Relaxed structures: I4/mmm SrO2(001) on P-3m1 Ge2Sb2Te5(0001)

6 cells of SrO2(001) on 5 of Ge2Sb2Te5(0001), with [010] along [1-100]; the film is strained by +4.0% and +0.1% in the plane and −0.8% along its normal. The learned potential PET-MAD placed the film on the substrate, for up to three pairs of terminations. DFT then relaxed up to 6 Å on each side of the interface, with the rest of the substrate held and the rest of the film rigid, and the same atoms of each slab alone.

The interface (20 Ge, 72 O, 20 Sb, 36 Sr and 50 Te atoms), relaxed in r2SCAN+rVV10:
198
Lattice="0 7.3495 0 -10.6082 -3.6748 0 0 0 67.2" pbc="T T F"
Te -8.483 -2.448 7.459
Te -10.605 1.227 7.459
Te -6.362 1.227 7.459
Te -2.118 1.227 7.459
Te -4.24 4.902 7.459
Sb -10.603 -3.671 9.165
Sb -8.481 0.004 9.165
Sb -4.238 0.004 9.165
Sb -6.359 3.679 9.165
Sb -2.116 3.679 9.165
Te -10.606 -1.223 11.181
Te -6.363 -1.223 11.181
Te -8.485 2.452 11.181
Te -4.241 2.452 11.181
Te -2.12 6.127 11.181
Ge -8.486 -2.45 12.84
Ge -6.365 1.225 12.84
Ge -2.122 1.225 12.84
Ge -4.243 4.9 12.84
Ge 0 4.9 12.84
Te -8.486 0 14.559
Te -4.243 0 14.559
Te 0 0 14.559
Te -6.365 3.675 14.559
Te -2.122 3.675 14.559
Ge -6.365 -1.225 16.278
Ge -8.486 2.45 16.278
Ge -4.243 2.45 16.278
Ge 0 2.45 16.278
Ge -2.122 6.125 16.278
Te -8.486 -2.45 17.937
Te -6.365 1.225 17.937
Te -2.122 1.225 17.937
Te -4.243 4.9 17.937
Te 0 4.9 17.937
Sb -8.486 0 19.967
Sb -4.243 0 19.967
Sb 0 0 19.967
Sb -6.365 3.675 19.967
Sb -2.122 3.675 19.967
Te -6.365 -1.225 21.669
Te -8.486 2.45 21.669
Te -4.243 2.45 21.669
Te 0 2.45 21.669
Te -2.122 6.125 21.669
Te -8.486 -2.45 24.78
Te -6.365 1.225 24.78
Te -2.122 1.225 24.78
Te -4.243 4.9 24.78
Te 0 4.9 24.78
Sb -8.486 0 26.482
Sb -4.243 0 26.482
Sb 0 0 26.482
Sb -6.365 3.675 26.482
Sb -2.122 3.675 26.482
Te -6.365 -1.225 28.512
Te -8.486 2.45 28.512
Te -4.243 2.45 28.512
Te 0 2.45 28.512
Te -2.122 6.125 28.512
Ge -8.486 -2.45 30.171
Ge -6.365 1.225 30.171
Ge -2.122 1.225 30.171
Ge -4.243 4.9 30.171
Ge 0 4.9 30.171
Te -8.486 0 31.89
Te -4.243 0 31.89
Te 0 0 31.89
Te -6.365 3.675 31.89
Te -2.122 3.675 31.89
Ge -6.365 -1.225 33.608
Ge -8.486 2.45 33.608
Ge -4.243 2.45 33.608
Ge 0 2.45 33.608
Ge -2.122 6.125 33.608
Te -8.492 -2.436 35.281
Te -6.37 1.233 35.291
Te -2.127 1.232 35.292
Te -4.249 4.917 35.274
Te -0.006 4.914 35.279
Sb -8.472 0.031 37.298
Sb -4.246 0.031 37.282
Sb -0.021 0.031 37.295
Sb -6.381 3.71 37.317
Sb -2.115 3.711 37.318
Te -6.379 -1.197 39.008
Te -8.485 2.478 38.998
Te -4.249 2.48 38.99
Te -0.014 2.478 38.997
Te -2.123 6.152 39.008
O -9.523 -3.011 41.755
O -9.526 0.664 41.755
O -5.989 0.68 41.756
O -2.453 0.693 41.756
O -5.988 4.366 41.76
O -2.451 4.38 41.761
Sr -7.756 -1.157 42.546
Sr -4.217 -1.157 42.549
Sr -0.678 6.192 42.547
Sr -7.75 2.517 42.551
Sr -4.217 2.517 42.557
Sr -0.685 2.517 42.552
O -9.522 -2.982 43.254
O -9.524 0.692 43.254
O -5.987 0.681 43.255
O -2.451 0.672 43.255
O -5.985 4.343 43.259
O -2.454 4.332 43.259
O -7.78 -1.153 45.048
O -4.245 -1.146 45.048
O -7.784 2.52 45.049
O -4.246 2.525 45.05
O -0.707 2.525 45.049
O -0.711 6.2 45.048
Sr -9.524 -2.996 45.784
Sr -9.524 0.679 45.784
Sr -5.988 0.682 45.785
Sr -2.451 0.684 45.785
Sr -5.988 4.357 45.785
Sr -2.451 4.359 45.785
O -7.734 -1.161 46.531
O -4.198 -1.161 46.531
O -7.734 2.514 46.531
O -4.198 2.514 46.531
O -0.662 2.514 46.531
O -0.662 6.189 46.531
O -9.501 -2.998 48.326
O -9.501 0.677 48.326
O -5.965 0.677 48.326
O -2.429 0.677 48.326
O -5.965 4.351 48.326
O -2.429 4.351 48.326
Sr -7.733 -1.161 49.074
Sr -4.197 -1.161 49.074
Sr -7.733 2.514 49.074
Sr -4.197 2.514 49.074
Sr -0.661 2.514 49.074
Sr -0.661 6.188 49.074
O -9.502 -2.998 49.823
O -9.502 0.677 49.823
O -5.966 0.677 49.823
O -2.43 0.677 49.823
O -5.966 4.351 49.823
O -2.43 4.351 49.823
O -7.733 -1.161 51.618
O -4.197 -1.161 51.618
O -7.733 2.514 51.618
O -4.197 2.514 51.618
O -0.661 2.514 51.618
O -0.661 6.189 51.618
Sr -9.501 -2.998 52.366
Sr -9.501 0.676 52.366
Sr -5.965 0.676 52.366
Sr -2.429 0.676 52.366
Sr -5.965 4.351 52.366
Sr -2.429 4.351 52.366
O -7.734 -1.161 53.115
O -4.198 -1.161 53.115
O -7.734 2.514 53.115
O -4.198 2.514 53.115
O -0.662 2.514 53.115
O -0.662 6.189 53.115
O -9.501 -2.998 54.91
O -9.501 0.677 54.91
O -5.965 0.677 54.91
O -2.429 0.677 54.91
O -5.965 4.351 54.91
O -2.429 4.351 54.91
Sr -7.748 -1.163 55.651
Sr -4.212 -1.163 55.651
Sr -7.748 2.511 55.651
Sr -4.212 2.511 55.651
Sr -0.676 2.511 55.651
Sr -0.676 6.186 55.651
O -9.522 -2.998 56.398
O -9.522 0.677 56.398
O -5.986 0.677 56.398
O -2.45 0.677 56.398
O -5.986 4.352 56.398
O -2.45 4.352 56.398
O -7.739 -1.165 58.203
O -4.203 -1.165 58.203
O -7.739 2.51 58.203
O -4.203 2.51 58.203
O -0.667 2.51 58.203
O -0.667 6.185 58.203
Sr -9.513 -3.009 58.912
Sr -9.513 0.666 58.912
Sr -5.977 0.666 58.912
Sr -2.441 0.666 58.912
Sr -5.977 4.341 58.912
Sr -2.441 4.341 58.912
O -7.748 -1.172 59.71
O -4.212 -1.172 59.71
O -7.748 2.503 59.71
O -4.212 2.503 59.71
O -0.675 2.503 59.71
O -0.675 6.178 59.71

The strained slab of I4/mmm SrO2(001) alone (72 O and 36 Sr atoms), relaxed in r2SCAN+rVV10:
108
Lattice="0 7.3495 0 -10.6082 -3.6748 0 0 0 32" pbc="T T F"
O -9.525 -2.986 7.03
O -9.527 0.689 7.03
O -5.991 0.69 7.029
O -2.454 0.688 7.03
O -5.989 4.365 7.029
O -2.454 4.363 7.029
Sr -7.755 -1.148 7.829
Sr -4.219 -1.148 7.829
Sr -7.755 2.526 7.83
Sr -4.219 2.527 7.829
Sr -0.683 2.525 7.829
Sr -0.683 6.2 7.83
O -9.524 -2.982 8.53
O -9.523 0.691 8.53
O -5.986 0.692 8.529
O -2.451 0.692 8.53
O -5.988 4.366 8.53
O -2.451 4.366 8.53
O -7.782 -1.131 10.329
O -4.245 -1.135 10.329
O -7.785 2.543 10.329
O -4.25 2.54 10.329
O -0.712 2.542 10.329
O -0.711 6.216 10.329
Sr -9.524 -2.982 11.064
Sr -9.524 0.692 11.064
Sr -5.988 0.692 11.065
Sr -2.452 0.691 11.063
Sr -5.988 4.366 11.064
Sr -2.452 4.366 11.064
O -7.732 -1.153 11.81
O -4.196 -1.153 11.81
O -7.732 2.522 11.81
O -4.196 2.522 11.81
O -0.66 2.522 11.81
O -0.66 6.197 11.81
O -9.5 -2.99 13.605
O -9.5 0.685 13.605
O -5.964 0.685 13.605
O -2.428 0.685 13.605
O -5.964 4.36 13.605
O -2.428 4.36 13.605
Sr -7.732 -1.153 14.354
Sr -4.196 -1.153 14.354
Sr -7.732 2.522 14.354
Sr -4.196 2.522 14.354
Sr -0.66 2.522 14.354
Sr -0.66 6.197 14.354
O -9.5 -2.99 15.102
O -9.5 0.685 15.102
O -5.964 0.685 15.102
O -2.428 0.685 15.102
O -5.964 4.36 15.102
O -2.428 4.36 15.102
O -7.732 -1.152 16.897
O -4.196 -1.153 16.897
O -7.732 2.522 16.897
O -4.196 2.522 16.897
O -0.66 2.522 16.897
O -0.66 6.197 16.897
Sr -9.5 -2.99 17.646
Sr -9.5 0.685 17.646
Sr -5.964 0.685 17.646
Sr -2.428 0.685 17.646
Sr -5.964 4.359 17.646
Sr -2.428 4.359 17.646
O -7.732 -1.153 18.394
O -4.196 -1.153 18.394
O -7.732 2.522 18.394
O -4.196 2.522 18.394
O -0.66 2.522 18.394
O -0.66 6.197 18.394
O -9.5 -2.99 20.189
O -9.5 0.685 20.189
O -5.964 0.685 20.189
O -2.428 0.685 20.189
O -5.964 4.36 20.189
O -2.428 4.36 20.189
Sr -7.747 -1.155 20.93
Sr -4.211 -1.155 20.93
Sr -7.747 2.52 20.93
Sr -4.211 2.52 20.93
Sr -0.674 2.52 20.93
Sr -0.674 6.194 20.93
O -9.521 -2.99 21.678
O -9.521 0.685 21.678
O -5.985 0.685 21.678
O -2.449 0.685 21.678
O -5.985 4.36 21.678
O -2.449 4.36 21.678
O -7.737 -1.157 23.482
O -4.201 -1.157 23.482
O -7.737 2.518 23.482
O -4.201 2.518 23.482
O -0.665 2.518 23.482
O -0.665 6.193 23.482
Sr -9.511 -3.001 24.191
Sr -9.511 0.674 24.191
Sr -5.975 0.674 24.191
Sr -2.439 0.674 24.191
Sr -5.975 4.349 24.191
Sr -2.439 4.349 24.191
O -7.746 -1.164 24.989
O -4.21 -1.164 24.989
O -7.746 2.511 24.989
O -4.21 2.511 24.989
O -0.674 2.511 24.989
O -0.674 6.186 24.989
